Relaxed point defects in Ba3ScBi3 (Cmce)

Each is one defect in a periodic cell, named by the atoms that it adds and removes. Nearby atoms may have rearranged, and its site needn't be the most stable one. Unless it was free, the lattice is the bulk crystal's, which may come from another functional.

V in place of one Sc atom (Ba24Bi24Sc7V, atomic moments summing to 1.9 μB), relaxed in r2SCAN+rVV10:
56
Lattice="10.8779 -3.7407 0 0 -14.9628 0 0 -7.4814 -14.4951" pbc="T T T"
Sc 9.055 -14.963 -14.493
Sc 1.862 -11.221 -14.492
Bi 10.796 -20.822 -13.011
Bi 0.016 -9.548 -13.006
Bi 7.448 -23.91 -12.78
Bi 3.496 -20.232 -12.741
Bi 7.401 -16.497 -12.722
Bi 3.502 -12.777 -12.722
Ba 7.06 -20.083 -12.561
Ba 3.85 -16.39 -12.586
Ba 7.038 -12.592 -12.605
Ba 3.867 -8.864 -12.585
Ba 10.871 -24.848 -12.262
Ba 0.009 -13.669 -12.25
Ba 0.003 -17.381 -9.492
Ba 10.875 -13.643 -9.513
Ba 3.853 -20.086 -9.174
Ba 7.028 -16.344 -9.173
Ba 3.84 -12.611 -9.169
Ba 7.034 -8.862 -9.185
Bi 7.387 -20.243 -9.01
Bi 3.489 -16.49 -9.027
Bi 7.379 -12.742 -9.037
Bi 3.491 -9.01 -9.026
Bi 0.007 -13.29 -8.74
Bi 10.868 -9.555 -8.742
Sc 9.042 -18.704 -7.252
Sc 1.847 -14.964 -7.243
Sc 9.026 -11.223 -7.247
Sc 1.841 -7.479 -7.248
Bi 0.003 -16.634 -5.754
Bi 10.871 -12.89 -5.754
Bi 7.389 -17.168 -5.489
Bi 3.496 -13.438 -5.457
Bi 7.38 -9.706 -5.454
Bi 3.489 -5.947 -5.473
Ba 3.852 -17.319 -5.315
Ba 7.033 -13.578 -5.303
Ba 3.839 -9.837 -5.325
Ba 7.031 -6.098 -5.329
Ba 0.006 -12.542 -4.997
Ba 10.873 -8.801 -4.985
Ba 10.866 -12.56 -2.233
Ba 0.02 -1.291 -2.242
Ba 7.079 -17.316 -1.932
Ba 3.852 -13.542 -1.892
Ba 7.021 -9.854 -1.894
Ba 3.869 -6.093 -1.919
Bi 3.475 -9.692 -1.77
Bi 7.415 -5.944 -1.778
Bi 3.514 -2.187 -1.757
Bi 7.439 -13.49 -1.716
Bi 10.782 -16.581 -1.485
Bi 0.018 -5.413 -1.486
V 9.023 -14.953 0.001
Sc 1.774 -11.226 -0.004

V in place of one Sc atom (Ba24Bi24Sc7V, charge -2, atomic moments summing to 3 μB), relaxed in r2SCAN+rVV10:
56
Lattice="10.8779 -3.7407 0 0 -14.9628 0 0 -7.4814 -14.4951" pbc="T T T"
Sc 9.005 -14.962 -14.488
Sc 1.833 -11.212 -14.479
Bi 0.006 -17.036 -12.95
Bi 10.856 -13.278 -13.006
Bi 7.349 -23.96 -12.719
Ba 7.141 -20.307 -12.693
Bi 3.491 -20.244 -12.737
Bi 7.373 -16.536 -12.734
Bi 3.466 -12.785 -12.714
Ba 3.81 -16.427 -12.593
Ba 7.014 -12.569 -12.606
Ba 3.845 -8.853 -12.598
Ba 10.771 -24.783 -12.326
Ba 10.855 -17.411 -12.262
Ba 0.019 -17.39 -9.501
Ba 0.002 -9.882 -9.525
Ba 3.875 -20.112 -9.228
Ba 7.038 -16.365 -9.201
Ba 3.862 -12.618 -9.18
Ba 7.047 -8.873 -9.208
Bi 7.409 -20.237 -9.026
Bi 3.507 -16.51 -9.005
Bi 7.391 -12.768 -9.019
Bi 3.499 -9.027 -9.005
Bi 0.003 -5.84 -8.76
Bi 0.023 -13.287 -8.74
Sc 9.05 -18.706 -7.253
Sc 1.862 -14.968 -7.242
Sc 9.024 -11.22 -7.243
Sc 1.853 -7.476 -7.246
Bi 0.019 -16.639 -5.753
Bi 0.004 -9.117 -5.724
Bi 7.415 -17.165 -5.48
Bi 3.505 -13.421 -5.483
Bi 7.387 -9.673 -5.471
Bi 3.501 -5.929 -5.486
Ba 3.892 -17.3 -5.282
Ba 7.045 -13.564 -5.275
Ba 3.844 -9.822 -5.295
Ba 7.035 -6.069 -5.301
Ba 0.018 -12.534 -5
Ba 0.004 -5.072 -4.971
Ba 10.773 -12.578 -2.152
Ba 0.002 -1.317 -2.232
Ba 3.819 -13.536 -1.889
Ba 6.989 -9.859 -1.879
Ba 3.86 -6.076 -1.901
Ba 7.147 -17.104 -1.816
Bi 7.348 -13.445 -1.769
Bi 3.455 -9.656 -1.779
Bi 7.394 -5.908 -1.77
Bi 3.502 -2.213 -1.752
Bi 0.019 -12.916 -1.566
Bi 10.871 -9.14 -1.484
V 9.178 -14.994 -0.035
Sc 1.754 -11.232 -0.005

V in place of one Sc atom (Ba24Bi24Sc7V, charge -1, atomic moments summing to 2.5 μB), loosely relaxed in r2SCAN+rVV10:
56
Lattice="10.8779 -3.7407 0 0 -14.9628 0 0 -7.4814 -14.4951" pbc="T T T"
V 9.08 -22.469 -14.47
Sc 1.86 -11.221 -14.488
Bi 10.861 -20.779 -12.996
Bi 0.006 -9.551 -13.001
Bi 7.398 -23.955 -12.742
Bi 3.482 -20.237 -12.736
Ba 7.102 -20.196 -12.67
Bi 7.385 -16.508 -12.737
Bi 3.487 -12.788 -12.719
Ba 3.817 -16.41 -12.601
Ba 7.026 -12.557 -12.594
Ba 3.856 -8.853 -12.575
Ba 10.83 -24.835 -12.261
Ba 0.001 -13.655 -12.257
Ba 0.013 -17.393 -9.514
Ba 10.873 -13.628 -9.498
Ba 3.861 -20.103 -9.194
Ba 7.034 -16.356 -9.183
Ba 3.855 -12.615 -9.171
Ba 7.033 -8.872 -9.191
Bi 7.397 -20.238 -9.029
Bi 3.496 -16.505 -9.02
Bi 7.387 -12.763 -9.022
Bi 3.487 -9.018 -9.014
Bi 0.016 -13.288 -8.738
Bi 10.871 -9.563 -8.742
Sc 9.047 -18.708 -7.257
Sc 1.855 -14.969 -7.244
Sc 9.022 -11.224 -7.241
Sc 1.843 -7.475 -7.245
Bi 0.01 -16.641 -5.757
Bi 10.876 -12.868 -5.728
Bi 7.403 -17.159 -5.498
Bi 3.504 -13.436 -5.47
Bi 7.381 -9.686 -5.462
Bi 3.497 -5.934 -5.484
Ba 3.869 -17.308 -5.311
Ba 7.052 -13.556 -5.274
Ba 3.839 -9.83 -5.319
Ba 7.035 -6.085 -5.327
Ba 0.022 -12.53 -4.99
Ba 10.876 -8.817 -4.988
Ba 10.774 -12.576 -2.163
Ba 0.029 -1.316 -2.243
Ba 7.091 -17.217 -1.913
Ba 3.855 -13.543 -1.895
Ba 6.999 -9.879 -1.898
Ba 3.858 -6.093 -1.914
Bi 3.457 -9.675 -1.787
Bi 7.409 -5.906 -1.777
Bi 3.525 -2.204 -1.755
Bi 7.381 -13.426 -1.715
Bi 10.843 -16.629 -1.504
Bi 0.016 -5.397 -1.495
Sc 1.768 -11.223 -0.009
Sc 9.038 -7.476 -0.009

V in place of one Sc atom (Ba24Bi24Sc7V, charge +1, atomic moments summing to 1.1 μB), relaxed in r2SCAN+rVV10:
56
Lattice="10.8779 -3.7407 0 0 -14.9628 0 0 -7.4814 -14.4951" pbc="T T T"
Sc 1.795 -18.702 -14.49
Sc 9.073 -14.964 -14.492
Bi 10.727 -20.853 -13.055
Bi 0.026 -9.532 -13.017
Bi 7.468 -23.876 -12.816
Bi 3.49 -20.24 -12.742
Bi 7.413 -16.485 -12.716
Bi 3.511 -12.765 -12.73
Ba 3.867 -16.377 -12.596
Ba 7.041 -12.629 -12.588
Ba 3.846 -8.866 -12.57
Ba 7.061 -20.045 -12.53
Ba 0.033 -21.104 -12.234
Ba 0.032 -13.686 -12.245
Ba 0.002 -17.372 -9.501
Ba 10.875 -13.645 -9.512
Ba 3.852 -20.082 -9.161
Ba 7.033 -16.342 -9.158
Ba 3.834 -12.605 -9.168
Ba 7.02 -8.865 -9.146
Bi 7.389 -20.252 -9.014
Bi 3.488 -16.479 -9.042
Bi 7.377 -12.728 -9.04
Bi 3.487 -9.003 -9.033
Bi 0.005 -13.293 -8.736
Bi 10.864 -9.537 -8.731
Sc 9.039 -18.707 -7.25
Sc 1.851 -14.964 -7.242
Sc 9.037 -11.223 -7.246
Sc 1.835 -7.48 -7.25
Bi 0.002 -16.633 -5.756
Bi 10.87 -12.91 -5.768
Bi 7.39 -17.164 -5.483
Bi 3.488 -5.96 -5.471
Bi 3.493 -13.442 -5.441
Bi 7.381 -9.717 -5.449
Ba 3.846 -17.32 -5.324
Ba 7.023 -13.574 -5.347
Ba 3.838 -9.842 -5.336
Ba 7.034 -6.1 -5.336
Ba 0.009 -12.552 -4.991
Ba 10.877 -8.799 -4.982
Ba 0.031 -8.821 -2.264
Ba 0.018 -1.276 -2.248
Ba 7.06 -17.365 -1.959
Ba 3.849 -13.544 -1.897
Ba 7.034 -9.809 -1.909
Ba 3.859 -6.091 -1.921
Bi 3.482 -9.703 -1.764
Bi 7.413 -5.961 -1.774
Bi 3.515 -2.173 -1.757
Bi 7.46 -13.523 -1.68
Bi 0.021 -5.432 -1.478
Bi 10.732 -16.549 -1.441
V 8.973 -14.961 -0.003
Sc 1.864 -3.739 -0.008

V in place of one Sc atom (Ba48Bi48Sc15V, charge +2), relaxed in r2SCAN+rVV10:
112
Lattice="0 -14.9628 0 0 -7.4814 14.4951 -21.7559 0 0" pbc="T T T"
Sc -9.055 -14.96 0.005
Sc -19.906 -11.224 0.004
Sc -1.837 -11.217 0.001
Sc -12.702 -7.481 0
Sc -9.044 -7.482 0
Sc -1.839 -3.746 0
V -12.759 0 -0.001
Bi -11.117 -13.418 1.424
Bi -21.745 -9.556 1.491
Bi -10.883 -5.791 1.478
Bi -21.75 -2.076 1.488
Bi -14.275 -1.389 1.635
Bi -18.255 -12.782 1.755
Bi -3.476 -12.77 1.768
Bi -14.357 -9.006 1.773
Bi -7.408 -9.034 1.768
Bi -18.251 -5.264 1.766
Bi -3.491 -5.277 1.767
Bi -7.425 -1.523 1.758
Ba -6.948 -12.611 1.907
Ba -17.92 -8.863 1.923
Ba -3.84 -8.87 1.922
Ba -14.737 -5.175 1.904
Ba -7.018 -5.146 1.925
Ba -17.954 -1.386 1.92
Ba -3.831 -1.399 1.929
Ba -14.766 -12.553 1.965
Ba -21.753 -13.65 2.266
Ba -10.874 -9.948 2.257
Ba -21.753 -6.164 2.266
Ba -10.861 -2.432 2.293
Ba 0 -17.375 4.988
Ba -10.875 -13.639 5.015
Ba -0.001 -9.887 4.991
Ba -10.88 -6.164 4.974
Ba -7.018 -16.344 5.345
Ba -17.925 -12.591 5.322
Ba -3.842 -12.598 5.33
Ba -14.732 -8.85 5.325
Ba -7.031 -8.859 5.326
Ba -17.929 -5.114 5.318
Ba -3.845 -5.122 5.326
Ba -14.741 -16.345 5.366
Bi -7.404 -12.736 5.445
Bi -14.378 -5.238 5.446
Bi -18.255 -16.481 5.46
Bi -3.495 -16.486 5.471
Bi -14.366 -12.762 5.471
Bi -18.259 -9.003 5.474
Bi -3.498 -8.997 5.478
Bi -7.396 -5.254 5.47
Bi -10.893 -17.01 5.774
Bi -21.752 -13.276 5.765
Bi -10.886 -9.544 5.761
Bi -21.75 -5.797 5.774
Sc -19.91 -14.96 7.243
Sc -1.84 -14.963 7.243
Sc -12.724 -11.222 7.248
Sc -9.04 -11.222 7.25
Sc -12.723 -3.74 7.246
Sc -9.046 -3.741 7.249
Sc -19.91 -7.484 7.253
Sc -1.839 -7.481 7.253
Bi -21.75 -16.648 8.722
Bi -10.886 -12.9 8.736
Bi -21.752 -9.168 8.731
Bi -10.895 -5.434 8.72
Bi -14.377 -17.206 9.048
Bi -7.395 -17.19 9.027
Bi -18.258 -13.441 9.02
Bi -3.497 -13.447 9.02
Bi -14.366 -9.683 9.026
Bi -18.251 -5.963 9.032
Bi -3.493 -5.958 9.027
Bi -7.403 -9.707 9.051
Ba -14.738 -6.098 9.127
Ba -17.928 -17.329 9.176
Ba -3.844 -17.323 9.172
Ba -14.732 -13.594 9.17
Ba -7.031 -13.585 9.17
Ba -17.925 -9.853 9.172
Ba -3.842 -9.846 9.168
Ba -7.017 -6.099 9.153
Ba -10.879 -16.281 9.522
Ba -0.001 -12.556 9.504
Ba -10.876 -8.804 9.48
Ba -21.753 -5.07 9.507
Ba -10.86 -20.012 12.201
Ba -21.752 -16.28 12.23
Ba -10.875 -12.494 12.239
Ba 0.001 -8.794 12.229
Ba -14.767 -9.89 12.531
Ba -17.952 -21.058 12.573
Ba -3.83 -21.044 12.568
Ba -14.735 -17.268 12.59
Ba -7.017 -17.297 12.572
Ba -17.921 -13.581 12.571
Ba -3.842 -13.575 12.576
Ba -6.952 -9.83 12.591
Bi -7.424 -20.92 12.742
Bi -18.249 -17.18 12.727
Bi -3.49 -17.168 12.73
Bi -14.357 -13.438 12.723
Bi -7.409 -13.409 12.728
Bi -18.257 -9.662 12.739
Bi -3.478 -9.674 12.729
Bi -14.272 -21.054 12.857
Bi -21.749 -20.368 13.008
Bi -10.883 -16.653 13.018
Bi -21.748 -12.887 13.004
Bi -11.112 -9.024 13.071
Sc -19.908 -11.221 14.49

Na in place of one Ba atom (Ba23Bi24NaSc8, charge +1), relaxed in r2SCAN+rVV10:
56
Lattice="10.8779 -3.7407 0 0 -14.9628 0 0 -7.4814 -14.4951" pbc="T T T"
Sc 9.12 -22.595 -14.387
Sc 1.824 -18.873 -14.385
Bi 10.851 -12.609 -13.38
Bi 0.045 -16.997 -13.093
Bi 7.368 -23.92 -12.657
Bi 7.463 -16.33 -12.692
Bi 3.345 -12.608 -12.676
Bi 3.58 -20.171 -12.645
Ba 7.103 -20.057 -12.576
Ba 3.853 -16.313 -12.578
Ba 6.95 -12.479 -12.561
Ba 3.823 -8.734 -12.542
Ba 10.85 -17.441 -12.16
Na 10.875 -24.626 -12.004
Ba 10.876 -13.466 -9.794
Ba 0.004 -17.507 -9.6
Bi 7.419 -20.203 -9.072
Ba 3.845 -20.101 -9.134
Bi 3.471 -16.455 -9.073
Ba 7.037 -16.317 -9.141
Ba 3.818 -12.573 -9.131
Ba 7.068 -8.877 -9.14
Bi 7.366 -12.755 -9.032
Bi 3.517 -9.009 -9.013
Bi 0.001 -5.922 -8.79
Bi 0.001 -13.091 -8.648
Sc 9.08 -18.672 -7.305
Sc 1.809 -14.928 -7.299
Sc 9.043 -11.29 -7.239
Sc 1.831 -7.543 -7.237
Bi 0.007 -16.785 -6.013
Bi -0.001 -9.26 -5.771
Ba 3.878 -17.334 -5.393
Bi 7.44 -17.245 -5.425
Bi 3.454 -13.511 -5.411
Bi 7.39 -9.754 -5.444
Ba 6.997 -6.123 -5.413
Bi 3.464 -5.993 -5.442
Ba 7.035 -13.638 -5.344
Ba 3.837 -9.902 -5.341
Ba 10.867 -8.887 -5.046
Ba 0.009 -12.578 -4.746
Ba 10.854 -5.287 -2.631
Ba 0.037 -8.663 -2.234
Ba 7.015 -17.372 -1.891
Ba 3.971 -13.639 -1.882
Ba 7.038 -9.826 -1.919
Ba 3.768 -6.078 -1.913
Bi 7.581 -13.583 -1.807
Bi 3.4 -9.857 -1.785
Bi 7.299 -5.981 -1.837
Bi 3.495 -2.23 -1.823
Bi 10.837 -9.024 -1.449
Bi 0.024 -13.508 -0.977
Sc 9.029 -7.275 -0.009
Sc 1.787 -3.554 0.001

Na in place of one Ba atom (Ba23Bi24NaSc8, charge -1), relaxed in r2SCAN+rVV10:
56
Lattice="10.8779 -3.7407 0 0 -14.9628 0 0 -7.4814 -14.4951" pbc="T T T"
Sc 1.842 -18.712 -14.492
Sc 9.035 -14.944 -14.476
Bi 10.873 -20.773 -13.005
Bi 0.107 -9.64 -13.032
Bi 7.384 -23.987 -12.731
Bi 3.473 -20.255 -12.709
Bi 7.39 -16.5 -12.697
Ba 3.852 -16.302 -12.656
Bi 3.495 -12.753 -12.709
Ba 7.014 -20.086 -12.584
Ba 6.992 -12.623 -12.602
Ba 3.819 -8.894 -12.595
Ba 10.861 -24.928 -12.275
Ba 0.012 -13.622 -12.251
Ba -0.001 -17.389 -9.512
Ba 0.002 -9.917 -9.52
Ba 3.845 -20.09 -9.161
Ba 7.02 -16.36 -9.158
Ba 3.858 -12.609 -9.168
Ba 7.02 -8.865 -9.172
Bi 3.481 -16.488 -9.051
Bi 7.384 -20.241 -9.017
Bi 7.393 -12.76 -9.04
Bi 3.485 -9.026 -9.027
Bi 10.872 -9.563 -8.759
Bi 10.864 -17.044 -8.73
Sc 1.847 -14.97 -7.252
Sc 9.03 -11.223 -7.259
Sc 1.848 -7.481 -7.252
Sc 9.024 -18.721 -7.233
Bi 0.004 -16.64 -5.753
Bi 10.869 -12.892 -5.758
Bi 7.382 -17.18 -5.457
Bi 3.496 -13.421 -5.49
Bi 7.384 -9.685 -5.491
Bi 3.469 -5.967 -5.449
Ba 3.829 -17.352 -5.295
Ba 7.038 -13.572 -5.319
Ba 3.847 -9.801 -5.305
Ba 6.975 -6.079 -5.268
Ba 0.002 -12.543 -4.988
Ba 0.018 -5.073 -4.985
Ba 0.079 -8.768 -2.232
Ba 10.858 -5.066 -2.228
Na 4.026 -6.211 -2.011
Ba 6.976 -17.347 -1.895
Ba 3.878 -13.531 -1.929
Ba 7.016 -9.779 -1.928
Bi 7.419 -13.388 -1.776
Bi 3.494 -9.706 -1.77
Bi 3.479 -2.116 -1.782
Bi 7.356 -5.954 -1.743
Bi 10.867 -16.63 -1.494
Bi 10.799 -9.144 -1.515
Sc 1.94 -3.871 -0.145
Sc 9.031 -14.957 -0.011

Na in place of one Ba atom (Ba23Bi24NaSc8, atomic moments summing to 0.6 μB), relaxed in r2SCAN+rVV10:
56
Lattice="10.8779 -3.7407 0 0 -14.9628 0 0 -7.4814 -14.4951" pbc="T T T"
Sc 1.832 -18.706 -14.49
Sc 9.026 -14.95 -14.469
Bi 10.871 -20.769 -13.012
Bi 0.11 -9.627 -13.036
Bi 7.397 -23.992 -12.723
Bi 3.482 -20.243 -12.721
Bi 7.389 -16.495 -12.691
Bi 3.484 -12.732 -12.718
Ba 7.024 -20.089 -12.574
Ba 3.852 -16.315 -12.65
Ba 7.006 -12.617 -12.584
Ba 3.841 -8.877 -12.604
Ba 10.871 -24.907 -12.273
Ba 10.869 -17.374 -12.252
Ba 10.87 -21.123 -9.512
Ba 10.871 -13.652 -9.514
Ba 3.834 -20.084 -9.181
Ba 7.018 -16.359 -9.15
Ba 7.019 -8.857 -9.167
Bi 3.478 -16.488 -9.055
Ba 3.857 -12.624 -9.148
Bi 7.373 -20.242 -9.01
Bi 7.395 -12.757 -9.036
Bi 3.484 -9.026 -9.037
Bi 0.002 -5.815 -8.756
Bi 10.864 -17.041 -8.732
Sc 1.84 -14.974 -7.255
Sc 9.034 -11.216 -7.26
Sc 1.836 -7.498 -7.256
Sc 9.021 -18.723 -7.236
Bi 0.001 -16.648 -5.761
Bi 10.87 -12.896 -5.762
Bi 7.384 -17.182 -5.453
Bi 3.495 -13.431 -5.49
Bi 7.394 -9.684 -5.487
Bi 3.482 -5.989 -5.456
Ba 3.834 -17.334 -5.331
Ba 7.04 -13.574 -5.318
Ba 3.854 -9.812 -5.317
Ba 6.992 -6.08 -5.267
Ba 0.004 -12.548 -4.992
Ba 0.018 -5.077 -4.992
Ba 10.835 -5.07 -2.25
Ba 0.065 -8.781 -2.237
Na 4.016 -6.238 -2.019
Ba 6.987 -17.336 -1.902
Ba 3.861 -13.526 -1.935
Ba 7.018 -9.79 -1.924
Bi 7.408 -13.404 -1.773
Bi 3.487 -9.693 -1.77
Bi 3.464 -2.131 -1.802
Bi 7.341 -5.952 -1.728
Bi 10.872 -16.639 -1.493
Bi 10.779 -9.149 -1.517
Sc 1.897 -3.85 -0.148
Sc 9.034 -14.966 -0.012

Mn in place of one Sc atom (Ba24Bi24MnSc7, charge +4, atomic moments summing to 2.4 μB), relaxed in r2SCAN+rVV10:
56
Lattice="10.8779 -3.7407 0 0 -14.9628 0 0 -7.4814 -14.4951" pbc="T T T"
Sc 1.816 -18.689 -14.473
Sc 1.862 -11.214 -14.484
Bi 0.027 -9.484 -13.052
Bi 10.726 -20.864 -13.018
Bi 7.422 -23.811 -12.83
Bi 3.503 -20.222 -12.74
Bi 7.443 -16.459 -12.703
Bi 3.51 -12.731 -12.699
Ba 7.071 -20.061 -12.558
Ba 3.903 -16.354 -12.595
Ba 7.051 -12.632 -12.6
Ba 3.79 -8.863 -12.549
Ba 10.874 -24.8 -12.252
Ba 0.034 -13.706 -12.233
Ba 10.87 -13.63 -9.553
Ba 0.013 -17.392 -9.495
Ba 3.835 -20.071 -9.153
Ba 7.063 -16.329 -9.163
Ba 3.837 -12.599 -9.163
Bi 7.39 -12.706 -9.067
Ba 7.005 -8.867 -9.118
Bi 7.393 -20.249 -9.033
Bi 3.505 -16.455 -9.037
Bi 3.476 -8.997 -9.013
Bi 0.004 -13.283 -8.73
Bi 10.855 -9.539 -8.74
Sc 9.037 -18.711 -7.259
Sc 9.041 -11.218 -7.255
Sc 1.844 -14.968 -7.241
Sc 1.815 -7.483 -7.243
Bi 10.874 -20.39 -5.765
Bi 10.862 -12.904 -5.763
Bi 7.377 -17.183 -5.495
Bi 3.467 -5.971 -5.462
Ba 7.028 -13.607 -5.375
Bi 3.476 -13.462 -5.428
Bi 7.38 -9.735 -5.449
Ba 3.817 -17.329 -5.32
Ba 3.831 -9.838 -5.313
Ba 7.027 -6.119 -5.336
Ba 10.856 -16.273 -5.01
Ba 10.868 -8.823 -4.944
Ba 0.019 -1.268 -2.268
Ba 0.017 -8.85 -2.248
Ba 7.08 -17.354 -1.961
Ba 3.855 -13.556 -1.889
Ba 7.055 -9.8 -1.898
Ba 3.851 -6.104 -1.927
Bi 7.419 -6.014 -1.798
Bi 7.44 -13.575 -1.725
Bi 3.498 -9.701 -1.728
Bi 3.524 -2.187 -1.748
Bi 10.761 -16.545 -1.474
Bi 0.04 -5.462 -1.443
Mn 9.032 -14.961 -0.022
Sc 9.097 -7.483 -0.003

Mn in place of one Sc atom (Ba24Bi24MnSc7, charge +2, atomic moments summing to 2.4 μB), relaxed in r2SCAN+rVV10:
56
Lattice="10.8779 -3.7407 0 0 -14.9628 0 0 -7.4814 -14.4951" pbc="T T T"
Sc 1.825 -18.701 -14.485
Sc 9.095 -14.959 -14.49
Sc 1.866 -11.218 -14.487
Bi 10.762 -20.885 -12.98
Bi 0.033 -9.509 -13.023
Bi 7.415 -23.845 -12.838
Bi 3.516 -20.237 -12.752
Bi 7.436 -16.461 -12.704
Bi 3.519 -12.751 -12.717
Ba 7.092 -20.076 -12.578
Ba 3.911 -16.36 -12.589
Ba 7.052 -12.633 -12.589
Ba 3.792 -8.885 -12.546
Ba 10.864 -24.817 -12.273
Ba 0.036 -13.707 -12.245
Ba 0.002 -17.402 -9.455
Ba 10.855 -13.63 -9.525
Ba 3.826 -20.094 -9.156
Ba 7.035 -16.319 -9.16
Ba 3.825 -12.601 -9.169
Ba 7.008 -8.872 -9.119
Bi 7.377 -20.243 -9.029
Bi 3.484 -16.475 -9.044
Bi 7.36 -12.716 -9.045
Bi 3.481 -8.998 -9.02
Bi 10.853 -9.56 -8.756
Bi 10.874 -17.035 -8.742
Sc 9.031 -18.707 -7.253
Sc 1.838 -14.973 -7.246
Sc 9.024 -11.219 -7.248
Sc 1.822 -7.482 -7.249
Bi 10.872 -20.378 -5.751
Bi 10.852 -12.89 -5.751
Bi 7.384 -17.163 -5.487
Bi 3.491 -5.965 -5.479
Ba 7.029 -13.586 -5.362
Bi 3.482 -13.464 -5.44
Bi 7.371 -9.724 -5.438
Ba 3.833 -17.332 -5.328
Ba 3.836 -9.831 -5.322
Ba 7.034 -6.116 -5.324
Ba 10.859 -16.273 -5.044
Ba 10.864 -8.822 -4.976
Ba 10.864 -12.588 -2.233
Ba 0.025 -1.263 -2.247
Ba 7.099 -17.312 -1.949
Ba 3.839 -13.565 -1.9
Ba 7.061 -9.794 -1.897
Ba 3.856 -6.081 -1.928
Bi 7.412 -5.989 -1.773
Bi 7.426 -13.525 -1.698
Bi 3.505 -9.694 -1.734
Bi 3.538 -2.188 -1.748
Bi 10.793 -16.532 -1.521
Bi 0.038 -5.44 -1.469
Mn 9.051 -14.962 -0.022

Mn in place of one Sc atom (Ba24Bi24MnSc7, atomic moments summing to 3.7 μB), loosely relaxed in r2SCAN+rVV10:
56
Lattice="10.8779 -3.7407 0 0 -14.9628 0 0 -7.4814 -14.4951" pbc="T T T"
Mn 9.108 -22.438 -14.492
Sc 1.793 -18.703 -14.493
Bi 10.835 -20.808 -12.994
Bi 0.007 -9.531 -13.018
Bi 7.395 -23.89 -12.81
Bi 3.475 -20.239 -12.731
Bi 7.398 -16.504 -12.721
Bi 3.487 -12.764 -12.721
Ba 7.088 -20.127 -12.57
Ba 3.843 -16.378 -12.581
Ba 7.013 -12.607 -12.626
Ba 3.813 -8.854 -12.588
Ba 10.841 -24.806 -12.295
Ba 0.009 -13.662 -12.245
Ba 0.018 -17.378 -9.484
Ba 0.005 -9.891 -9.52
Ba 3.862 -20.09 -9.177
Ba 7.04 -16.35 -9.171
Ba 3.843 -12.608 -9.17
Ba 7.029 -8.841 -9.175
Bi 7.382 -12.727 -9.055
Bi 7.399 -20.238 -9.027
Bi 3.504 -16.49 -9.021
Bi 3.495 -9.011 -9.026
Bi 10.868 -9.56 -8.751
Bi 0.016 -13.285 -8.73
Sc 1.842 -7.482 -7.252
Sc 9.044 -18.704 -7.25
Sc 1.861 -14.966 -7.239
Sc 9.026 -11.22 -7.247
Bi 0.009 -16.641 -5.76
Bi 10.87 -12.885 -5.748
Bi 7.405 -17.17 -5.469
Bi 3.51 -13.434 -5.463
Bi 3.497 -5.955 -5.481
Bi 7.384 -9.714 -5.437
Ba 3.867 -17.318 -5.316
Ba 7.033 -13.593 -5.321
Ba 3.843 -9.837 -5.326
Ba 7.041 -6.086 -5.325
Ba 0.028 -12.547 -5.01
Ba 0.007 -5.071 -4.974
Ba 10.841 -12.599 -2.203
Ba 0.016 -1.302 -2.25
Ba 7.098 -17.276 -1.919
Ba 3.797 -13.571 -1.901
Ba 7.004 -9.828 -1.869
Ba 3.855 -6.085 -1.918
Bi 3.462 -9.682 -1.772
Bi 7.403 -5.938 -1.775
Bi 3.508 -2.212 -1.768
Bi 7.387 -13.505 -1.673
Bi 10.833 -16.596 -1.5
Bi 0.004 -5.435 -1.478
Sc 9.049 -7.483 0.001
Sc 1.844 -3.743 -0.004

Mn in place of one Sc atom (Ba24Bi24MnSc7, charge -2, atomic moments summing to 3.8 μB), loosely relaxed in r2SCAN+rVV10:
56
Lattice="10.8779 -3.7407 0 0 -14.9628 0 0 -7.4814 -14.4951" pbc="T T T"
Sc 1.838 -11.22 -14.491
Bi 10.855 -20.817 -12.97
Bi 10.871 -13.289 -12.993
Bi 7.385 -23.976 -12.751
Bi 3.488 -20.254 -12.742
Bi 7.386 -16.542 -12.743
Bi 3.477 -12.787 -12.727
Ba 7.075 -20.217 -12.617
Ba 3.845 -16.406 -12.571
Ba 7.018 -12.578 -12.579
Ba 3.857 -8.853 -12.563
Ba 10.794 -24.788 -12.308
Ba 10.871 -17.414 -12.235
Ba 0.015 -9.873 -9.471
Ba 0.013 -17.373 -9.447
Ba 3.855 -20.115 -9.186
Ba 7.069 -16.379 -9.165
Ba 3.831 -12.634 -9.154
Ba 7.069 -8.87 -9.178
Bi 7.402 -20.246 -9.032
Bi 3.512 -16.509 -9.011
Bi 7.382 -12.769 -9.022
Bi 3.511 -9.037 -9.009
Bi 0.013 -13.269 -8.759
Bi 0.001 -5.817 -8.782
Sc 9.069 -18.705 -7.251
Sc 1.832 -14.965 -7.24
Sc 9.052 -11.224 -7.248
Sc 1.834 -7.48 -7.248
Bi 0.017 -16.659 -5.732
Bi 0.013 -9.146 -5.713
Bi 7.402 -17.161 -5.468
Bi 3.508 -13.419 -5.472
Bi 7.38 -9.673 -5.477
Bi 3.511 -5.93 -5.486
Ba 3.85 -17.294 -5.322
Ba 7.063 -13.559 -5.317
Ba 3.823 -9.821 -5.327
Ba 7.066 -6.058 -5.334
Ba 0.016 -12.553 -5.048
Ba 0.005 -5.088 -5.022
Ba 0.005 -1.293 -2.256
Ba 10.787 -12.613 -2.188
Ba 7.091 -17.184 -1.878
Ba 3.84 -13.542 -1.909
Ba 7.005 -9.857 -1.919
Ba 3.851 -6.085 -1.933
Bi 3.466 -9.66 -1.765
Bi 7.391 -5.903 -1.759
Bi 3.502 -2.192 -1.751
Bi 7.381 -13.42 -1.743
Bi 10.843 -16.589 -1.525
Bi 0.001 -5.412 -1.502
Mn 9.077 -14.955 0.001
Sc 1.795 -11.226 -0.002
Sc 9.028 -7.483 -0.002
